Relaxed structures: P42/mnm TaO2(101) on I-42d AgInTe2(110)

4 cells of TaO2(101) on 2 of AgInTe2(110), with [11-1] along [1-11]; the film is strained by +4.8% and −1.6% in the plane and −1.0% along its normal. The learned potential PET-MAD placed the film on the substrate, for up to three pairs of terminations. DFT then relaxed up to 6 Å on each side of the interface, with the rest of the substrate held and the rest of the film rigid, and the same atoms of each slab alone.

The interface (20 Ag, 20 In, 80 O, 40 Ta and 40 Te atoms), relaxed in r2SCAN+rVV10:
200
Lattice="7.8335 0 0 2.9415 14.8837 0 0 0 48" pbc="T T F"
Te 6.586 6.55 6.87
Te 4.14 13.991 6.87
Te 3.864 2.847 7.371
Te 9.252 10.289 7.371
Ag 3.363 0.159 8.121
In 6.213 4.16 8.068
Ag 8.751 7.601 8.121
In 3.767 11.602 8.068
Ag 5.668 7.149 9.391
Ag 3.222 14.591 9.391
Te 7.849 2.611 9.699
In 2.587 3.719 9.693
Te 2.865 6.512 9.702
Te 5.403 10.053 9.699
In 7.974 11.161 9.693
Te 8.252 13.954 9.702
In 3.917 0 11.944
Ag 6.611 3.721 11.944
Te 6.661 6.496 11.925
In 1.471 7.442 11.944
Ag 4.165 11.163 11.944
Te 4.215 13.938 11.925
Te 3.99 2.807 11.964
Te 9.378 10.248 11.964
In 0 0 14.241
Te 7.907 2.807 14.222
Ag 2.694 3.721 14.241
In 5.388 7.442 14.241
Te 5.461 10.248 14.222
Ag 8.081 11.163 14.241
Te 2.744 6.496 14.261
Te 8.132 13.938 14.261
Ag 3.917 0 16.538
Te 3.967 2.775 16.518
In 6.611 3.721 16.538
Ag 1.471 7.442 16.538
Te 9.355 10.217 16.518
In 4.165 11.163 16.538
Te 6.684 6.527 16.558
Te 4.238 13.969 16.558
Ag 0 0 18.835
In 2.694 3.721 18.835
Te 2.767 6.527 18.815
Ag 5.388 7.442 18.835
In 8.081 11.163 18.835
Te 8.155 13.969 18.815
Te 7.884 2.775 18.855
Te 5.438 10.217 18.855
In 3.917 0 21.132
Ag 6.611 3.721 21.132
Te 6.661 6.496 21.112
In 1.471 7.442 21.132
Ag 4.165 11.163 21.132
Te 4.215 13.938 21.112
Te 3.99 2.807 21.151
Te 9.378 10.248 21.151
In 0 0 23.428
Te 7.907 2.807 23.409
Ag 2.694 3.721 23.428
Te 2.744 6.496 23.448
In 5.388 7.442 23.428
Te 5.461 10.248 23.409
Ag 8.081 11.163 23.428
Te 8.132 13.938 23.448
Te 7.222 6.5 25.387
Te 3.946 2.736 25.629
In 3.937 11.098 25.62
In 6.517 3.824 25.654
Te 9.237 10.025 25.667
Te 4.222 13.94 25.717
Ag 7.042 14.835 25.851
Ag 2.361 7.461 26.124
Ag 6.978 0.097 27.086
Te 7.889 2.652 27.881
Te 4.167 6.367 27.91
Te 5.513 10.941 27.882
In 2.85 3.65 28.028
Ag 6.915 7.224 28.116
In 8.199 9.615 28.298
Te 7.722 14.137 28.462
O 3.674 14.617 29.967
O 5.367 3.476 30.133
O 7.854 5.174 30.146
O 2.144 7.251 30.178
O 4.728 8.853 30.239
O 9.51 12.491 30.238
O 3.106 1.478 30.265
O 6.925 10.966 30.472
Ta 7.405 3.465 30.625
Ta 4.242 7.141 30.587
Ta 8.254 7.11 30.633
Ta 9.797 14.481 30.582
Ta 5.709 14.597 30.614
Ta 3.67 3.357 30.741
Ta 5.141 10.775 30.689
Ta 8.998 10.851 30.807
O 6.574 1.376 31.3
O 2.912 10.318 31.318
O 4.804 12.594 31.311
O 1.211 2.957 31.397
O 3.357 5.15 31.375
O 5.887 6.598 31.38
O 8.057 8.825 31.484
O 7.279 14.078 31.522
O 1.952 0.304 32.356
O 6.609 4.02 32.375
O 3.432 7.726 32.38
O 10.144 13.754 32.382
O 4.025 2.472 32.499
O 8.63 6.22 32.454
O 5.479 9.964 32.513
O 8.203 11.458 32.53
Ta 1.929 2.119 33.243
Ta 5.894 2.158 33.208
Ta 6.563 5.847 33.239
Ta 2.641 5.913 33.205
Ta 4.153 13.347 33.195
Ta 3.435 9.533 33.251
Ta 7.335 9.617 33.26
Ta 8.034 13.301 33.27
O 2.159 4.027 33.742
O 3.576 11.477 33.732
O 5.388 0.303 33.787
O 7.793 1.966 33.796
O 4.59 5.682 33.808
O 6.775 7.743 33.754
O 9.282 9.403 33.818
O 6.057 13.119 33.788
O 2.901 1.468 34.918
O 7.545 5.196 34.923
O 4.36 8.923 34.947
O 5.386 3.123 34.974
O 2.193 6.846 35.002
O 6.819 10.575 35.012
O 9.012 12.654 34.979
O 3.65 14.288 34.984
Ta 0.884 1.277 35.553
Ta 4.799 1.276 35.555
Ta 1.617 4.996 35.555
Ta 5.536 4.997 35.553
Ta 2.354 8.718 35.553
Ta 6.269 8.717 35.555
Ta 3.088 12.438 35.555
Ta 7.007 12.439 35.553
O 6.753 0.975 36.263
O 0.905 3.2 36.315
O 3.571 4.696 36.263
O 5.558 6.921 36.315
O 8.223 8.417 36.263
O 2.376 10.642 36.315
O 5.042 12.138 36.263
O 7.028 14.363 36.315
O 4.099 2.031 37.297
O 8.752 5.752 37.297
O 5.57 9.472 37.297
O 10.222 13.193 37.297
O 1.489 0.5 37.352
O 6.141 4.221 37.352
O 2.96 7.942 37.352
O 7.612 11.663 37.352
Ta 7.318 0.103 38.127
Ta 3.3 0.237 38.13
Ta 4.137 3.824 38.127
Ta 7.952 3.958 38.13
Ta 8.789 7.545 38.127
Ta 4.771 7.679 38.13
Ta 5.607 11.266 38.127
Ta 9.423 11.4 38.13
O 5.28 0.028 38.645
O 7.471 2.033 38.646
O 2.099 3.749 38.645
O 4.29 5.754 38.646
O 6.751 7.47 38.645
O 8.942 9.475 38.646
O 3.57 11.191 38.645
O 5.761 13.196 38.646
O 2.838 1.181 39.933
O 5.002 3.212 39.9
O 7.49 4.902 39.933
O 1.821 6.933 39.9
O 4.308 8.623 39.933
O 6.473 10.654 39.9
O 8.961 12.343 39.933
O 3.292 14.375 39.9
Ta 7.07 2.925 40.395
Ta 2.931 3.188 40.364
Ta 3.889 6.646 40.395
Ta 7.583 6.909 40.364
Ta 8.541 10.367 40.395
Ta 4.401 10.63 40.364
Ta 5.359 14.088 40.395
Ta 9.054 14.351 40.364
O 0.976 2.871 41.053
O 5.628 6.592 41.053
O 2.447 10.313 41.053
O 7.099 14.034 41.053
O 6.39 1.136 41.158
O 3.209 4.857 41.158
O 7.861 8.578 41.158
O 4.679 12.299 41.158

The strained slab of P42/mnm TaO2(101) alone (80 O and 40 Ta atoms), relaxed in r2SCAN+rVV10:
120
Lattice="7.8335 0 0 2.9415 14.8837 0 0 0 25.6" pbc="T T F"
O 9.372 12.592 7.036
O 8.09 5.356 7.066
O 5.75 3.533 7.323
O 4.568 9.007 7.501
O 6.891 10.905 7.52
O 2.222 7.199 7.596
O 3.671 14.606 7.605
O 3.325 1.511 7.679
Ta 7.445 3.991 8.207
Ta 3.984 7.101 8.172
Ta 5.208 10.61 8.213
Ta 8.832 11.267 8.241
Ta 5.444 14.611 8.213
Ta 4.182 3.08 8.313
Ta 8.084 6.904 8.291
Ta 9.532 14.206 8.264
O 5.999 6.75 8.524
O 7.393 14.015 8.569
O 3.648 5.037 8.713
O 4.897 12.526 8.659
O 6.361 1.115 8.857
O 1.074 3.068 8.913
O 7.965 8.81 8.854
O 2.673 10.596 8.86
O 2.059 0.519 9.926
O 6.456 4.03 9.932
O 3.624 7.96 9.89
O 8.923 6.327 10.011
O 5.504 10.007 9.958
O 7.887 11.42 9.966
O 10.347 13.682 10.025
O 3.839 2.677 10.179
Ta 6.832 5.939 10.364
Ta 3.015 6.042 10.414
Ta 8.267 13.353 10.387
Ta 5.784 2.143 10.524
Ta 4.423 13.477 10.458
Ta 1.85 2.34 10.706
Ta 7.416 9.56 10.67
Ta 3.396 9.747 10.704
O 5.263 0.26 11.246
O 6.681 7.75 11.217
O 9.293 9.476 11.231
O 7.746 2.009 11.264
O 2.12 4.251 11.261
O 4.759 5.734 11.282
O 3.726 11.623 11.282
O 6.198 13.166 11.282
O 7.492 5.297 12.341
O 2.271 6.818 12.344
O 2.864 1.581 12.37
O 4.352 9.016 12.384
O 6.817 10.639 12.392
O 8.974 12.68 12.352
O 3.735 14.274 12.355
O 5.419 3.188 12.466
Ta 0.901 1.33 12.966
Ta 4.816 1.329 12.968
Ta 1.634 5.049 12.968
Ta 5.553 5.051 12.966
Ta 2.372 8.771 12.966
Ta 6.286 8.77 12.968
Ta 3.105 12.491 12.968
Ta 7.024 12.492 12.966
O 6.77 1.028 13.676
O 0.923 3.253 13.727
O 3.588 4.749 13.676
O 5.575 6.974 13.727
O 8.24 8.47 13.676
O 2.393 10.695 13.727
O 5.059 12.191 13.676
O 7.045 14.416 13.727
O 4.116 2.084 14.71
O 8.769 5.804 14.71
O 5.587 9.525 14.71
O 10.239 13.246 14.71
O 1.506 0.553 14.765
O 6.158 4.274 14.765
O 2.977 7.995 14.765
O 7.629 11.716 14.765
Ta 7.335 0.156 15.54
Ta 3.317 0.29 15.542
Ta 4.154 3.877 15.54
Ta 7.97 4.011 15.542
Ta 8.806 7.598 15.54
Ta 4.788 7.732 15.542
Ta 5.624 11.319 15.54
Ta 9.44 11.453 15.542
O 5.297 0.082 16.058
O 7.488 2.086 16.059
O 2.116 3.802 16.058
O 4.307 5.807 16.059
O 6.768 7.523 16.058
O 8.959 9.528 16.059
O 3.587 11.244 16.058
O 5.778 13.249 16.059
O 2.855 1.234 17.346
O 5.019 3.265 17.313
O 7.507 4.955 17.346
O 1.838 6.986 17.313
O 4.325 8.675 17.346
O 6.49 10.707 17.313
O 8.978 12.396 17.346
O 3.309 14.428 17.313
Ta 7.087 2.978 17.808
Ta 2.948 3.241 17.776
Ta 3.906 6.699 17.808
Ta 7.6 6.962 17.776
Ta 8.558 10.42 17.808
Ta 4.418 10.683 17.776
Ta 5.376 14.141 17.808
Ta 9.071 14.404 17.776
O 0.993 2.924 18.465
O 5.645 6.645 18.465
O 2.464 10.366 18.465
O 7.116 14.087 18.465
O 6.407 1.189 18.57
O 3.226 4.91 18.57
O 7.878 8.631 18.57
O 4.696 12.352 18.57
